Relaxed point defects in ScIrO3 (R-3)

Each is one defect in a periodic cell, named by the atoms that it adds and removes. Nearby atoms may have rearranged, and its site needn't be the most stable one. Unless it was free, the lattice is the bulk crystal's, which may come from another functional.

Mg in place of one Sc atom (Ir16MgO48Sc15, charge -1), loosely relaxed in r2SCAN:
80
Lattice="-5.3932 -9.3412 0 -10.7863 0 0 -5.3932 -3.1138 -8.9666" pbc="T T T"
Sc -16.177 -9.343 -8.644
Sc -10.782 -9.34 -8.641
Sc -13.478 -4.673 -8.641
Sc -8.09 -4.673 -8.641
O -15.151 -10.917 -7.808
O -9.747 -10.899 -7.814
O -12.66 -9.461 -7.807
O -18.055 -9.442 -7.811
O -15.325 -7.669 -7.808
O -9.933 -7.653 -7.814
O -12.442 -6.254 -7.814
O -7.047 -6.239 -7.808
O -15.346 -4.793 -7.816
O -9.978 -4.78 -7.816
O -12.643 -2.988 -7.809
O -7.259 -2.998 -7.812
Ir -13.47 -7.794 -6.854
Ir -8.085 -7.774 -6.855
Ir -10.794 -3.12 -6.854
Ir -5.39 -3.118 -6.854
Ir -18.88 -10.894 -6.592
Ir -13.482 -10.909 -6.59
Ir -16.169 -6.225 -6.593
Ir -10.784 -6.228 -6.589
O -11.641 -11.062 -5.643
O -17.026 -11.026 -5.638
O -14.292 -9.237 -5.635
O -8.902 -9.225 -5.643
O -17.211 -7.765 -5.638
O -11.802 -7.789 -5.64
O -14.318 -6.361 -5.645
O -8.923 -6.33 -5.641
O -11.626 -4.567 -5.64
O -6.171 -4.559 -5.644
O -14.537 -3.072 -5.646
O -9.131 -3.103 -5.643
Sc -10.783 -9.427 -4.811
Sc -16.177 -9.343 -4.81
Sc -13.553 -4.633 -4.81
Sc -8.015 -4.631 -4.811
Sc -13.457 -7.775 -4.158
Sc -8.108 -7.772 -4.158
Sc -10.785 -3.14 -4.158
Mg -5.391 -3.115 -4.09
O -12.452 -9.369 -3.33
O -7.057 -9.35 -3.328
O -15.35 -7.895 -3.329
O -9.978 -7.902 -3.328
O -12.636 -6.091 -3.327
O -7.232 -6.107 -3.329
O -9.738 -4.694 -3.326
O -4.362 -4.683 -3.332
O -12.667 -3.213 -3.329
O -7.267 -3.222 -3.334
O -9.945 -1.442 -3.327
O -4.545 -1.439 -3.333
Ir -10.783 -6.23 -2.378
Ir -5.38 -6.223 -2.382
Ir -8.087 -1.571 -2.381
Ir -2.703 -1.552 -2.38
Ir -10.789 -9.353 -2.12
Ir -16.178 -9.341 -2.114
Ir -13.487 -4.663 -2.119
Ir -8.077 -4.673 -2.119
O -14.327 -9.467 -1.157
O -8.94 -9.465 -1.161
O -11.61 -7.674 -1.16
O -6.206 -7.678 -1.156
O -14.51 -6.207 -1.161
O -9.122 -6.224 -1.16
O -11.62 -4.793 -1.16
O -6.229 -4.799 -1.16
O -8.902 -3.015 -1.16
O -3.513 -2.999 -1.159
O -11.816 -1.54 -1.157
O -6.43 -1.548 -1.162
Sc -13.487 -7.784 -0.329
Sc -8.085 -7.791 -0.328
Sc -10.78 -3.112 -0.329
Sc -5.391 -3.115 -0.346

Mg in place of one Sc atom (Ir16MgO48Sc15, charge +1), loosely relaxed in r2SCAN:
80
Lattice="-5.3932 -9.3412 0 -10.7863 0 0 -5.3932 -3.1138 -8.9666" pbc="T T T"
Sc -16.171 -9.35 -8.631
Sc -10.782 -9.338 -8.627
Sc -13.484 -4.672 -8.626
Sc -8.095 -4.678 -8.635
O -15.132 -10.924 -7.808
O -9.754 -10.911 -7.808
O -18.055 -9.45 -7.808
O -12.665 -9.463 -7.811
O -15.337 -7.656 -7.812
O -9.932 -7.647 -7.817
O -12.444 -6.253 -7.798
O -7.044 -6.241 -7.808
O -15.366 -4.782 -7.813
O -9.986 -4.785 -7.811
O -12.638 -2.979 -7.821
O -7.244 -2.995 -7.821
Ir -13.482 -7.797 -6.86
Ir -8.084 -7.778 -6.861
Ir -10.795 -3.117 -6.863
Ir -5.397 -3.116 -6.851
Ir -18.88 -10.899 -6.597
Ir -13.471 -10.914 -6.592
Ir -16.173 -6.222 -6.589
Ir -10.784 -6.231 -6.587
O -14.291 -9.247 -5.653
O -11.812 -7.792 -5.654
O -14.537 -3.082 -5.684
O -9.133 -3.101 -5.654
O -11.634 -11.063 -5.642
O -17.025 -11.031 -5.646
O -8.896 -9.23 -5.65
O -17.213 -7.765 -5.646
O -14.326 -6.371 -5.643
O -8.924 -6.342 -5.643
O -11.625 -4.564 -5.647
O -6.166 -4.551 -5.644
Sc -10.777 -9.415 -4.825
Sc -16.178 -9.346 -4.826
Sc -13.55 -4.644 -4.824
Sc -8.03 -4.635 -4.823
Sc -8.098 -7.774 -4.151
Sc -10.791 -3.141 -4.155
Sc -13.46 -7.781 -4.148
Mg -5.406 -3.119 -4.056
O -12.447 -9.372 -3.321
O -7.049 -9.355 -3.327
O -15.354 -7.898 -3.324
O -9.973 -7.912 -3.323
O -12.638 -6.091 -3.333
O -7.235 -6.092 -3.334
O -9.737 -4.692 -3.322
O -4.361 -4.679 -3.32
O -12.682 -3.215 -3.33
O -7.28 -3.221 -3.328
O -9.95 -1.438 -3.332
O -4.541 -1.435 -3.338
Ir -10.784 -6.236 -2.383
Ir -5.385 -6.222 -2.39
Ir -8.096 -1.569 -2.388
Ir -2.709 -1.553 -2.391
Ir -10.784 -9.359 -2.117
Ir -16.175 -9.344 -2.111
Ir -13.485 -4.666 -2.12
Ir -8.079 -4.669 -2.114
O -14.331 -9.476 -1.154
O -8.935 -9.474 -1.157
O -11.599 -7.68 -1.161
O -6.201 -7.675 -1.172
O -14.516 -6.21 -1.176
O -9.126 -6.218 -1.165
O -11.622 -4.806 -1.164
O -6.235 -4.808 -1.16
O -8.904 -3.009 -1.166
O -3.51 -3 -1.167
O -6.44 -1.55 -1.175
O -11.828 -1.541 -1.168
Sc -13.48 -7.782 -0.351
Sc -5.394 -3.115 -0.357
Sc -8.085 -7.789 -0.349
Sc -10.79 -3.117 -0.347

Mg in place of one Sc atom (Ir16MgO48Sc15, atomic moments summing to 1 μB), loosely relaxed in r2SCAN:
80
Lattice="-5.3932 -9.3412 0 -10.7863 0 0 -5.3932 -3.1138 -8.9666" pbc="T T T"
Sc -16.174 -9.345 -8.636
Sc -10.783 -9.334 -8.638
Sc -13.476 -4.674 -8.637
Sc -8.094 -4.679 -8.642
O -15.135 -10.916 -7.805
O -9.757 -10.911 -7.81
O -18.055 -9.454 -7.805
O -12.66 -9.464 -7.807
O -15.334 -7.659 -7.807
O -9.932 -7.65 -7.811
O -12.444 -6.254 -7.804
O -7.042 -6.237 -7.808
O -15.359 -4.777 -7.817
O -9.98 -4.78 -7.811
O -12.644 -2.985 -7.809
O -7.243 -2.998 -7.819
Ir -13.476 -7.797 -6.856
Ir -8.081 -7.777 -6.857
Ir -10.793 -3.116 -6.858
Ir -5.395 -3.116 -6.85
Ir -18.887 -10.899 -6.589
Ir -13.471 -10.915 -6.588
Ir -16.17 -6.218 -6.589
Ir -10.785 -6.228 -6.587
O -14.551 -3.076 -5.656
O -11.634 -11.07 -5.638
O -17.029 -11.025 -5.642
O -14.29 -9.246 -5.644
O -8.899 -9.226 -5.645
O -17.206 -7.762 -5.642
O -11.806 -7.792 -5.647
O -14.321 -6.364 -5.644
O -8.92 -6.332 -5.644
O -11.626 -4.563 -5.644
O -6.167 -4.548 -5.645
O -9.131 -3.099 -5.645
Sc -10.778 -9.417 -4.813
Sc -16.178 -9.344 -4.817
Sc -13.549 -4.64 -4.812
Sc -8.025 -4.631 -4.809
Sc -13.457 -7.778 -4.152
Sc -8.103 -7.77 -4.156
Sc -10.787 -3.139 -4.156
Mg -5.393 -3.113 -4.06
O -12.448 -9.371 -3.326
O -7.052 -9.349 -3.329
O -15.35 -7.897 -3.326
O -9.975 -7.904 -3.324
O -12.636 -6.093 -3.328
O -7.231 -6.099 -3.331
O -9.739 -4.691 -3.324
O -4.359 -4.682 -3.326
O -12.676 -3.213 -3.33
O -7.27 -3.221 -3.331
O -9.948 -1.439 -3.327
O -4.54 -1.433 -3.336
Ir -10.783 -6.231 -2.378
Ir -5.379 -6.223 -2.385
Ir -8.09 -1.57 -2.383
Ir -2.703 -1.55 -2.385
Ir -10.785 -9.355 -2.117
Ir -16.177 -9.342 -2.111
Ir -13.486 -4.665 -2.119
Ir -8.079 -4.669 -2.116
O -14.329 -9.47 -1.155
O -8.934 -9.467 -1.159
O -11.603 -7.677 -1.157
O -6.203 -7.675 -1.161
O -14.511 -6.21 -1.165
O -9.124 -6.219 -1.16
O -11.622 -4.798 -1.159
O -6.23 -4.803 -1.16
O -8.903 -3.011 -1.161
O -3.511 -2.999 -1.162
O -11.821 -1.539 -1.159
O -6.433 -1.55 -1.166
Sc -13.482 -7.784 -0.34
Sc -8.085 -7.788 -0.342
Sc -10.785 -3.114 -0.341
Sc -5.392 -3.116 -0.349
